Relaxed surfaces of ErFeO3 (Pnma)

Miller indices refer to the conventional cell with roughly a = 5.6 Å, b = 7.6 Å, c = 5.3 Å. A slab's termination, or an adsorbate's site, needn't be the most stable one. Unless it was free, the lattice is the bulk crystal's, which may come from another functional.

A (121) slab with O added as an adsorbate (12 Er, 12 Fe and 37 O atoms), relaxed in r2SCAN with the first 35 atoms held:
61
Lattice="7.6326 0 0 -0.5129 10.7288 0 0 0 22.923" pbc="T T F"
O 6.885 9.073 6.482
O 3.721 1.835 6.582
O -0.147 3.485 6.692
O 3.938 7.088 6.711
O 1.977 5.12 6.97
Er 1.933 2.874 7.327
Fe 3.995 0.213 7.512
Er 5.594 2.81 7.451
O 1.747 10.112 7.522
Fe -0.281 10.475 7.482
O 5.983 0.612 7.617
Fe 0.167 5.167 7.579
Fe 3.742 5.476 7.652
Er 5.768 7.789 7.718
Er 2.178 7.974 7.726
O 5.755 5.28 7.981
O 0.239 7.016 8.322
O 4.137 9.09 8.54
O 0.871 1.457 8.61
O 3.587 3.694 8.565
O 3.141 6.496 9.165
O 7.1 9.609 9.227
O 3.798 0.895 9.319
O 0.569 4.305 9.274
O 5.981 2.624 9.603
Er 5.89 0.183 9.849
Er 1.895 0.09 10.092
Fe 0.256 2.621 10.212
Fe 4.073 2.621 10.212
O 5.754 7.328 10.211
Fe 0 7.985 10.212
Fe 3.816 7.985 10.212
O 1.879 8.642 10.212
Er 6.251 5.151 10.331
Er 2.255 5.058 10.574
O 2.197 2.587 10.864
O -0.039 0.927 11.12
O 4.341 4.368 11.063
O 0.546 6.369 11.188
O 4.429 9.527 11.321
O 4.706 1.436 11.743
O 7.219 3.74 11.866
O 3.509 6.912 11.906
O -0.196 8.98 12.068
O 1.767 10.643 12.341
Er 5.482 8.115 12.716
Er 1.875 8.183 12.684
Fe 0.443 0.025 12.786
O 2.17 4.624 12.808
O 5.911 5.959 12.828
Fe 4.177 5.116 12.851
Fe 0.275 5.491 12.933
Fe 3.862 10.585 12.874
Er 2.67 2.389 13.064
Er 6.149 2.245 13.177
O 5.925 10.578 13.418
O 0.678 1.588 13.667
O 3.678 8.999 13.714
O 4.523 3.555 13.764
O 0.757 6.913 13.915
O 4.11 0.982 14.13

A (121) slab with O added as an adsorbate (12 Er, 12 Fe and 37 O atoms), relaxed in r2SCAN with the first 35 atoms held:
61
Lattice="7.6326 0 0 -0.5129 10.7288 0 0 0 22.923" pbc="T T F"
O 6.885 9.073 6.482
O 3.721 1.835 6.582
O -0.147 3.485 6.692
O 3.938 7.088 6.711
O 1.977 5.12 6.97
Er 1.933 2.874 7.327
Fe 3.995 0.213 7.512
Er 5.594 2.81 7.451
O 1.747 10.112 7.522
Fe -0.281 10.475 7.482
O 5.983 0.612 7.617
Fe 0.167 5.167 7.579
Fe 3.742 5.476 7.652
Er 5.768 7.789 7.718
Er 2.178 7.974 7.726
O 5.755 5.28 7.981
O 0.239 7.016 8.322
O 4.137 9.09 8.54
O 0.871 1.457 8.61
O 3.587 3.694 8.565
O 3.141 6.496 9.165
O 7.1 9.609 9.227
O 3.798 0.895 9.319
O 0.569 4.305 9.274
O 5.981 2.624 9.603
Er 5.89 0.183 9.849
Er 1.895 0.09 10.092
Fe 0.256 2.621 10.212
Fe 4.073 2.621 10.212
O 5.754 7.328 10.211
Fe 0 7.985 10.212
Fe 3.816 7.985 10.212
O 1.879 8.642 10.212
Er 6.251 5.151 10.331
Er 2.255 5.058 10.574
O 2.171 2.588 10.827
O -0.027 0.904 11.13
O 4.343 4.326 11.077
O 4.521 9.487 11.247
O 0.533 6.355 11.257
O 7.294 3.77 11.766
O 4.574 1.532 11.938
O 3.481 6.938 11.878
O -0.241 8.983 12.13
O 2.031 10.644 12.374
Er 5.459 7.984 12.648
O 2.229 4.628 12.749
O 5.815 5.882 12.725
Er 1.822 8.153 12.669
Fe 3.888 10.579 12.738
Fe 0.22 0.064 12.825
Fe 4.141 5.015 12.897
Er 2.561 2.454 13
Fe 0.219 5.354 13.066
Er 6.374 2.615 13.371
O 6.061 0.173 13.475
O 3.696 9.04 13.641
O 0.732 1.572 13.754
O 4.385 3.424 13.863
O 0.694 6.829 13.894
O -0.192 4.294 14.326

A (121) slab with OH added as an adsorbate (12 Er, 12 Fe, 1 H and 37 O atoms, net moment 1 μB), relaxed in r2SCAN with the first 35 atoms held:
62
Lattice="7.6326 0 0 -0.5129 10.7288 0 0 0 22.923" pbc="T T F"
O 6.885 9.073 6.482
O 3.721 1.835 6.582
O -0.147 3.485 6.692
O 3.938 7.088 6.711
O 1.977 5.12 6.97
Er 1.933 2.874 7.327
Fe 3.995 0.213 7.512
Er 5.594 2.81 7.451
O 1.747 10.112 7.522
Fe -0.281 10.475 7.482
O 5.983 0.612 7.617
Fe 0.167 5.167 7.579
Fe 3.742 5.476 7.652
Er 5.768 7.789 7.718
Er 2.178 7.974 7.726
O 5.755 5.28 7.981
O 0.239 7.016 8.322
O 4.137 9.09 8.54
O 0.871 1.457 8.61
O 3.587 3.694 8.565
O 3.141 6.496 9.165
O 7.1 9.609 9.227
O 3.798 0.895 9.319
O 0.569 4.305 9.274
O 5.981 2.624 9.603
Er 5.89 0.183 9.849
Er 1.895 0.09 10.092
Fe 0.256 2.621 10.212
Fe 4.073 2.621 10.212
O 5.754 7.328 10.211
Fe 0 7.985 10.212
Fe 3.816 7.985 10.212
O 1.879 8.642 10.212
Er 6.251 5.151 10.331
Er 2.255 5.058 10.574
O 2.166 2.639 10.858
O 4.342 4.391 11.049
O 7.582 0.95 11.133
O 0.527 6.342 11.204
O 4.423 9.49 11.275
O 4.613 1.594 11.826
O 7.228 3.82 11.916
O 3.481 6.838 11.932
O -0.196 8.94 12.029
O 1.852 10.668 12.385
Er 1.843 8.177 12.697
Er 5.469 8.196 12.732
Fe 0.411 0.093 12.801
O 2.277 4.674 12.821
Fe 4.129 5.222 12.817
Fe 0.208 5.486 12.926
O 5.793 5.985 12.863
Fe 3.821 10.566 12.934
Er 2.612 2.446 13.057
Er 6.161 2.297 13.193
O 5.757 10.628 13.393
O 0.657 1.778 13.712
O 4.54 3.8 13.724
O 3.622 8.888 13.761
O 0.674 6.883 13.921
O 4.095 1.294 14.36
H 4.033 0.905 15.236

A (121) slab with OH added as an adsorbate (12 Er, 12 Fe, 1 H and 37 O atoms, net moment 1 μB), relaxed in r2SCAN with the first 35 atoms held:
62
Lattice="7.6326 0 0 -0.5129 10.7288 0 0 0 22.923" pbc="T T F"
O 6.885 9.073 6.482
O 3.721 1.835 6.582
O -0.147 3.485 6.692
O 3.938 7.088 6.711
O 1.977 5.12 6.97
Er 1.933 2.874 7.327
Fe 3.995 0.213 7.512
Er 5.594 2.81 7.451
O 1.747 10.112 7.522
Fe -0.281 10.475 7.482
O 5.983 0.612 7.617
Fe 0.167 5.167 7.579
Fe 3.742 5.476 7.652
Er 5.768 7.789 7.718
Er 2.178 7.974 7.726
O 5.755 5.28 7.981
O 0.239 7.016 8.322
O 4.137 9.09 8.54
O 0.871 1.457 8.61
O 3.587 3.694 8.565
O 3.141 6.496 9.165
O 7.1 9.609 9.227
O 3.798 0.895 9.319
O 0.569 4.305 9.274
O 5.981 2.624 9.603
Er 5.89 0.183 9.849
Er 1.895 0.09 10.092
Fe 0.256 2.621 10.212
Fe 4.073 2.621 10.212
O 5.754 7.328 10.211
Fe 0 7.985 10.212
Fe 3.816 7.985 10.212
O 1.879 8.642 10.212
Er 6.251 5.151 10.331
Er 2.255 5.058 10.574
O 2.18 2.598 10.829
O -0.028 0.899 11.13
O 4.339 4.334 11.1
O 0.529 6.375 11.215
O 4.513 9.487 11.25
O 7.277 3.718 11.751
O 4.572 1.534 11.941
O 3.501 6.93 11.9
O -0.24 8.998 12.108
O 2.035 10.647 12.385
Er 5.477 7.988 12.646
Er 1.841 8.197 12.671
Fe 3.894 10.577 12.744
Fe 0.238 0.056 12.819
O 2.177 4.657 12.79
O 5.849 5.887 12.811
Fe 4.143 5.037 12.905
Er 2.545 2.463 12.991
Fe 0.275 5.445 13.13
Er 6.317 2.543 13.297
O 6.066 0.177 13.473
O 0.727 1.57 13.738
O 3.722 9.049 13.655
O 4.364 3.432 13.861
O 0.721 6.996 13.957
O 7.333 4.122 14.487
H 7.088 4.556 15.306

A (121) slab (12 Er, 12 Fe and 36 O atoms), relaxed in r2SCAN with the first 35 atoms held:
60
Lattice="7.6326 0 0 -0.5129 10.7288 0 0 0 22.923" pbc="T T F"
O 6.885 9.073 6.482
O 3.721 1.835 6.582
O -0.147 3.485 6.692
O 3.938 7.088 6.711
O 1.977 5.12 6.97
Er 1.933 2.874 7.327
Fe 3.995 0.213 7.512
Er 5.594 2.81 7.451
O 1.747 10.112 7.522
Fe -0.281 10.475 7.482
O 5.983 0.612 7.617
Fe 0.167 5.167 7.579
Fe 3.742 5.476 7.652
Er 5.768 7.789 7.718
Er 2.178 7.974 7.726
O 5.755 5.28 7.981
O 0.239 7.016 8.322
O 4.137 9.09 8.54
O 0.871 1.457 8.61
O 3.587 3.694 8.565
O 3.141 6.496 9.165
O 7.1 9.609 9.227
O 3.798 0.895 9.319
O 0.569 4.305 9.274
O 5.981 2.624 9.603
Er 5.89 0.183 9.849
Er 1.895 0.09 10.092
Fe 0.256 2.621 10.212
Fe 4.073 2.621 10.212
O 5.754 7.328 10.211
Fe 0 7.985 10.212
Fe 3.816 7.985 10.212
O 1.879 8.642 10.212
Er 6.251 5.151 10.331
Er 2.255 5.058 10.574
O 2.165 2.617 10.821
O 7.576 0.936 11.149
O 4.346 4.346 11.103
O 0.532 6.361 11.196
O 4.493 9.474 11.257
O 7.275 3.783 11.813
O 4.556 1.547 11.858
O 3.495 6.881 11.882
O -0.24 8.953 12.1
O 1.874 10.689 12.443
Er 5.453 7.995 12.698
Er 1.864 8.181 12.704
Fe 0.346 0.074 12.844
O 2.163 4.629 12.807
Fe 3.891 10.494 12.77
Fe 4.15 5.025 12.912
Fe 0.281 5.494 12.942
O 5.885 5.855 12.899
Er 2.547 2.431 12.974
Er 6.21 2.365 13.096
O 6.168 0.12 13.452
O 0.657 1.755 13.732
O 3.693 8.882 13.71
O 4.423 3.405 13.842
O 0.745 6.897 13.941

A (121) slab (12 Er, 12 Fe and 36 O atoms), relaxed in HSE06+D4 with the first 35 atoms held:
60
Lattice="7.6326 0 0 -0.5129 10.7288 0 0 0 22.923" pbc="T T F"
O 6.885 9.073 6.482
O 3.721 1.835 6.582
O -0.147 3.485 6.692
O 3.938 7.088 6.711
O 1.977 5.12 6.97
Er 1.933 2.874 7.327
Fe 3.995 0.213 7.512
Er 5.594 2.81 7.451
O 1.747 10.112 7.522
Fe -0.281 10.475 7.482
O 5.983 0.612 7.617
Fe 0.167 5.167 7.579
Fe 3.742 5.476 7.652
Er 5.768 7.789 7.718
Er 2.178 7.974 7.726
O 5.755 5.28 7.981
O 0.239 7.016 8.322
O 4.137 9.09 8.54
O 0.871 1.457 8.61
O 3.587 3.694 8.565
O 3.141 6.496 9.165
O 7.1 9.609 9.227
O 3.798 0.895 9.319
O 0.569 4.305 9.274
O 5.981 2.624 9.603
Er 5.89 0.183 9.849
Er 1.895 0.09 10.092
Fe 0.256 2.621 10.212
Fe 4.073 2.621 10.212
O 5.754 7.328 10.211
Fe 0 7.985 10.212
Fe 3.816 7.985 10.212
O 1.879 8.642 10.212
Er 6.251 5.151 10.331
Er 2.255 5.058 10.574
O 2.164 2.626 10.816
O 7.584 0.929 11.133
O 4.345 4.356 11.095
O 0.524 6.353 11.183
O 4.494 9.482 11.25
O 7.264 3.781 11.805
O 4.546 1.561 11.854
O 3.495 6.885 11.88
O -0.239 8.951 12.097
O 1.872 10.694 12.437
Er 5.451 8 12.685
Er 1.868 8.182 12.707
Fe 0.342 0.086 12.826
O 2.161 4.633 12.792
Fe 3.886 10.499 12.754
Fe 4.151 5.037 12.894
Fe 0.281 5.508 12.932
O 5.882 5.87 12.902
Er 2.537 2.45 12.962
Er 6.197 2.375 13.089
O 6.161 0.144 13.435
O 0.653 1.765 13.71
O 3.696 8.889 13.695
O 4.416 3.423 13.826
O 0.764 6.895 13.934

A (121) slab with O added as an adsorbate (12 Er, 12 Fe and 37 O atoms), relaxed in HSE06+D4 with the first 35 atoms held:
61
Lattice="7.6326 0 0 -0.5129 10.7288 0 0 0 22.923" pbc="T T F"
O 6.885 9.073 6.482
O 3.721 1.835 6.582
O -0.147 3.485 6.692
O 3.938 7.088 6.711
O 1.977 5.12 6.97
Er 1.933 2.874 7.327
Fe 3.995 0.213 7.512
Er 5.594 2.81 7.451
O 1.747 10.112 7.522
Fe -0.281 10.475 7.482
O 5.983 0.612 7.617
Fe 0.167 5.167 7.579
Fe 3.742 5.476 7.652
Er 5.768 7.789 7.718
Er 2.178 7.974 7.726
O 5.755 5.28 7.981
O 0.239 7.016 8.322
O 4.137 9.09 8.54
O 0.871 1.457 8.61
O 3.587 3.694 8.565
O 3.141 6.496 9.165
O 7.1 9.609 9.227
O 3.798 0.895 9.319
O 0.569 4.305 9.274
O 5.981 2.624 9.603
Er 5.89 0.183 9.849
Er 1.895 0.09 10.092
Fe 0.256 2.621 10.212
Fe 4.073 2.621 10.212
O 5.754 7.328 10.211
Fe 0 7.985 10.212
Fe 3.816 7.985 10.212
O 1.879 8.642 10.212
Er 6.251 5.151 10.331
Er 2.255 5.058 10.574
O 2.197 2.589 10.864
O -0.038 0.916 11.108
O 4.34 4.376 11.056
O 0.542 6.363 11.179
O 4.426 9.531 11.315
O 4.695 1.435 11.741
O 7.214 3.741 11.859
O 3.508 6.918 11.904
O -0.199 8.984 12.066
O 1.748 10.644 12.332
Er 5.477 8.117 12.701
Er 1.875 8.18 12.682
Fe 0.438 0.028 12.769
O 2.167 4.62 12.797
Fe 4.178 5.115 12.839
O 5.907 5.97 12.834
Fe 0.274 5.5 12.925
Fe 3.849 10.587 12.855
Er 2.659 2.397 13.053
Er 6.139 2.251 13.153
O 5.935 10.594 13.394
O 0.669 1.577 13.645
O 4.517 3.547 13.741
O 3.675 9.012 13.693
O 0.773 6.91 13.907
O 4.088 0.958 14.11
